Relaxed structures from a DFT study of interstitial O in amorphous In-Ga-Zn oxide (In:Ga:Zn = 2:1:1)

They can include metastable forms and reference structures, such as a clean host or a free molecule. Learned potentials proposed many of the starting structures, and made any amorphous part.

A periodic cell (Ga18In36O100Zn18, charge -2), relaxed in r2SCAN:
172
Lattice="13.0015 0 0 0 13.0015 0 0 0 13.0015" pbc="T T T"
O 3.361 1.756 0.031
Zn 7.184 2.913 0.129
O 12.082 6.343 0.057
In 2.838 3.686 0.242
O 0.76 4.145 0.305
O 7.803 6.266 0.426
Ga 2.286 12.261 0.374
O 6.711 1.045 0.54
In 1.121 6.37 0.554
O 3.809 10.816 0.574
O 11.195 11.417 0.621
In 9.443 12.612 0.649
Ga 7.84 8.108 0.693
In 3.75 8.71 0.676
O 9.582 8.781 0.659
O 5.65 4.055 0.802
Ga 9.205 5.182 0.932
O 3.12 5.617 0.968
O 5.312 7.428 1.003
Zn 4.809 1.248 1.141
O 1.806 8.268 1.139
O 11.387 3.583 1.376
Ga 10.038 2.393 1.517
O 1.074 11.19 1.482
O 8.503 3.56 1.614
O 3.214 0.02 1.828
O 12.082 8.652 1.757
In 12.534 12.671 1.84
Ga 0.756 9.455 1.997
O 10.599 0.729 2.199
In 10.442 9.97 2.185
O 7.268 8.698 2.338
O 2.416 3.301 2.355
In 0.211 3.573 2.403
O 10.033 5.977 2.372
O 8.87 11.421 2.368
Zn 7.018 0.755 2.605
O 0.957 5.711 2.696
In 4.156 11.351 2.701
O 6.061 12.091 2.674
O 0.398 1.375 2.821
O 5.539 2.049 2.829
Ga 2.869 5.077 2.811
Zn 7.09 10.536 2.789
Zn 2.437 1.44 2.893
In 6.178 4.045 2.861
Zn 11.313 7.289 2.925
O 4.08 9.167 2.96
In 5.59 7.624 3.138
O 4.632 5.547 3.356
O 11.63 11.35 3.464
O 7.427 5.526 3.611
O 0.901 9.373 3.843
O 8.395 1.125 3.879
Ga 9.214 5.282 3.856
O 10.008 8.72 3.883
In 9.828 12.498 4.046
O 10.029 3.708 4.332
O 3.319 1.103 4.521
O 12.951 3.459 4.701
O 2.451 4.789 4.701
In 0.967 6.439 4.696
O 11.895 6.575 4.707
O 6.584 10.042 4.728
O 3.44 11.371 4.657
Zn 5.099 1.709 4.763
Zn 8.485 9.576 4.786
Ga 12.884 10.624 4.798
In 12.784 1.22 4.862
In 2.85 9.422 4.881
O 0.716 12.281 4.901
Ga 9.377 2.148 5.074
O 5.935 3.556 5.065
O 10.808 0.964 5.249
O 5.871 7.315 5.209
O 2.699 7.4 5.164
Zn 11.501 4.59 5.364
In 4.432 5.019 5.459
Zn 7.367 6.237 5.536
O 9.351 6.165 5.538
O 8.813 11.434 5.525
Ga 2.485 12.781 5.479
Zn 6.779 11.809 5.644
In 10.607 7.995 5.855
O 5.896 0.454 6.031
O 11.825 9.754 6.058
O 1.354 1.413 6.201
In 1.537 3.571 6.27
O 1.484 10.113 6.513
O 3.625 3.328 6.631
O 8.685 8.73 6.596
In 6.068 8.889 6.623
O 8.696 2.428 6.726
Zn 6.971 3.342 6.679
O 1.026 5.909 6.795
O 3.977 9.113 6.785
O 7.362 5.233 7.234
O 11.294 4.64 7.287
O 4.524 5.896 7.316
In 2.888 7.168 7.26
O 6.7 10.743 7.389
O 3.036 12.59 7.364
In 8.935 10.491 7.711
In 9.362 5.53 7.795
In 4.999 0.692 7.878
O 10.724 7.184 7.918
In 12.891 10.333 7.87
In 3 10.537 7.996
O 0.454 2.889 8.133
O 12.684 12.502 8.069
In 1.338 0.87 8.231
O 6.472 2.309 8.254
In 12.676 6.053 8.349
O 9.444 12.365 8.333
In 8.33 1.12 8.387
Ga 3.82 3.687 8.398
O 6.052 8.101 8.658
O 10.935 10.139 8.735
O 2.406 4.812 8.813
In 6.091 6.046 8.825
O 3.479 1.822 8.874
In 11.487 3.249 8.914
Ga 11.122 12.709 9.025
O 10.496 1.482 9.137
O 12.897 7.996 9.134
O 6.485 12.805 9.127
O 2.899 7.688 9.243
Ga 6.322 10.957 9.239
Ga 11.084 8.415 9.344
O 9.595 4.154 9.406
O 1.418 10.387 9.363
O 5.217 4.24 9.457
O 4.508 10.532 9.482
O 8.055 6.308 9.741
O 7.921 10.037 9.678
Zn 1.227 3.592 9.908
O 12.565 4.764 10.049
Zn 4.625 8.447 9.992
Ga 6.411 2.915 10.103
O 1.243 1.425 10.32
Zn 8.104 8.154 10.334
O 8.039 1.753 10.415
In 3.092 5.824 10.518
In 1.412 8.677 10.599
Ga 8.711 4.936 10.815
O 10.114 7.985 10.792
O 11.719 12.625 10.826
O 5.027 6.54 10.932
In 3.321 1.464 11
O 5.396 1.71 11.048
Zn 9.888 1.822 11.09
O 2.791 3.765 11.162
O 11.778 2.467 11.36
O 5.945 11.347 11.44
In 6.843 0.259 11.479
Ga 12.875 0.972 11.468
O 7.164 4.101 11.453
O 3.516 9.151 11.549
Ga 4.151 10.93 11.543
O 1.636 6.819 11.564
O 2.982 12.367 11.605
Zn 7.728 10.403 11.72
O 12.717 9.378 11.758
Zn 12.101 11.121 11.916
O 8.539 12.059 11.931
O 7.216 8.638 12.05
O 9.866 4.828 12.238
In 11.959 4.385 12.266
In 11.243 8.126 12.577
In 5.809 5.827 12.74
O 9.445 1.599 12.946
O 0.568 0.223 12.99

A periodic cell (Ga18In36O100Zn18, charge -2), relaxed in HSE06:
172
Lattice="13.0015 0 0 0 13.0015 0 0 0 13.0015" pbc="T T T"
O 3.382 1.772 0.024
O 12.108 6.352 0.035
Zn 7.172 2.945 0.137
In 2.795 3.672 0.236
O 0.747 4.155 0.301
Ga 2.279 12.259 0.374
O 6.711 1.075 0.528
O 7.787 6.273 0.452
In 1.131 6.369 0.557
O 3.794 10.818 0.573
O 11.205 11.409 0.621
In 9.466 12.592 0.647
Ga 7.876 8.111 0.709
In 3.724 8.732 0.663
O 9.617 8.758 0.675
O 5.683 4.101 0.828
Ga 9.19 5.181 0.934
O 3.112 5.583 0.967
O 5.246 7.439 1.03
Zn 4.811 1.241 1.147
O 1.806 8.261 1.155
O 11.405 3.573 1.372
O 1.052 11.19 1.449
Ga 10.062 2.38 1.481
O 8.539 3.538 1.579
O 3.206 0.018 1.822
O 12.087 8.652 1.767
In 12.532 12.676 1.833
Ga 0.754 9.46 1.992
O 10.604 0.722 2.187
In 10.459 9.969 2.189
O 2.4 3.294 2.349
O 7.245 8.707 2.319
In 0.213 3.575 2.403
O 10.024 5.959 2.378
O 8.89 11.413 2.366
Zn 7.016 0.755 2.594
O 6.045 12.091 2.598
O 0.965 5.7 2.699
In 4.152 11.357 2.701
O 0.382 1.378 2.818
O 5.54 2.052 2.834
Ga 2.865 5.065 2.807
Zn 7.098 10.551 2.791
Zn 2.421 1.43 2.896
In 6.14 4.049 2.885
Zn 11.288 7.294 2.935
O 4.064 9.189 2.978
In 5.567 7.667 3.135
O 4.618 5.55 3.384
O 11.632 11.36 3.454
O 7.434 5.461 3.639
O 0.911 9.426 3.828
O 8.4 1.106 3.87
Ga 9.22 5.266 3.868
O 10.018 8.733 3.885
In 9.838 12.497 4.037
O 10.019 3.699 4.366
O 3.287 1.113 4.536
O 3.423 11.38 4.642
O 12.951 3.467 4.696
O 2.443 4.776 4.698
In 0.961 6.391 4.707
O 11.904 6.578 4.714
O 6.614 10.087 4.721
Zn 5.083 1.68 4.759
Zn 8.509 9.604 4.823
Ga 12.886 10.648 4.79
In 12.784 1.235 4.853
In 2.822 9.44 4.883
O 0.705 12.308 4.897
Ga 9.375 2.125 5.071
O 5.905 3.533 5.084
O 10.818 0.963 5.223
O 2.618 7.432 5.205
O 5.932 7.382 5.174
Zn 11.494 4.584 5.374
In 4.399 4.956 5.467
Zn 7.364 6.229 5.527
O 9.36 6.174 5.534
O 8.844 11.464 5.54
Ga 2.472 12.777 5.484
Zn 6.822 11.827 5.673
In 10.626 8.001 5.853
O 5.867 0.439 6.041
O 11.851 9.75 6.047
O 1.321 1.43 6.215
In 1.512 3.573 6.287
O 1.482 10.183 6.502
O 8.752 8.754 6.609
In 6.034 8.911 6.605
O 8.67 2.363 6.715
O 3.582 3.334 6.664
Zn 6.977 3.333 6.686
O 1.023 5.844 6.8
O 3.955 9.13 6.772
O 7.385 5.228 7.228
O 11.29 4.626 7.297
O 4.55 5.92 7.259
In 2.902 7.154 7.26
O 6.726 10.716 7.388
O 3.022 12.604 7.37
In 8.95 10.482 7.743
In 9.374 5.537 7.789
In 12.89 10.365 7.848
In 4.998 0.695 7.885
O 10.742 7.168 7.912
In 2.99 10.552 7.987
O 12.688 12.512 8.088
In 1.333 0.884 8.233
O 0.453 2.894 8.158
O 6.471 2.297 8.259
In 12.676 6.029 8.343
In 8.318 1.094 8.39
Ga 3.813 3.672 8.428
O 9.451 12.353 8.367
O 6.015 8.084 8.619
O 10.959 10.114 8.722
O 2.434 4.828 8.836
In 6.101 6.046 8.8
O 3.489 1.815 8.887
In 11.488 3.256 8.932
Ga 11.129 12.729 9.032
O 10.5 1.492 9.126
O 12.906 7.941 9.149
O 6.483 12.793 9.094
O 2.897 7.671 9.232
Ga 6.316 10.954 9.225
Ga 11.11 8.397 9.333
O 1.411 10.348 9.334
O 5.24 4.247 9.428
O 9.606 4.175 9.403
O 4.504 10.532 9.461
O 8.046 6.311 9.744
O 7.901 10.023 9.684
Zn 1.231 3.604 9.913
O 12.567 4.766 10.049
Zn 4.613 8.443 9.974
Ga 6.414 2.905 10.097
O 1.255 1.412 10.32
O 8.039 1.721 10.404
Zn 8.142 8.145 10.374
In 3.103 5.825 10.535
In 1.405 8.658 10.58
Ga 8.708 4.936 10.809
O 10.141 7.995 10.789
O 11.726 12.634 10.827
In 3.324 1.46 11.005
O 5.396 1.692 11.024
O 5.024 6.525 10.956
Zn 9.893 1.802 11.075
O 2.793 3.764 11.165
O 11.79 2.482 11.35
O 7.182 4.073 11.434
O 5.923 11.37 11.421
In 6.844 0.267 11.498
Ga 12.879 0.983 11.466
O 3.516 9.164 11.539
Ga 4.139 10.936 11.532
O 1.676 6.836 11.584
O 2.976 12.371 11.609
O 12.722 9.375 11.745
Zn 7.678 10.406 11.711
Zn 12.118 11.124 11.918
O 8.501 12.048 11.974
O 7.237 8.63 12.075
O 9.864 4.863 12.237
In 11.948 4.394 12.271
In 11.263 8.126 12.572
In 5.788 5.868 12.779
O 9.499 1.554 12.928
O 0.564 0.236 12.99
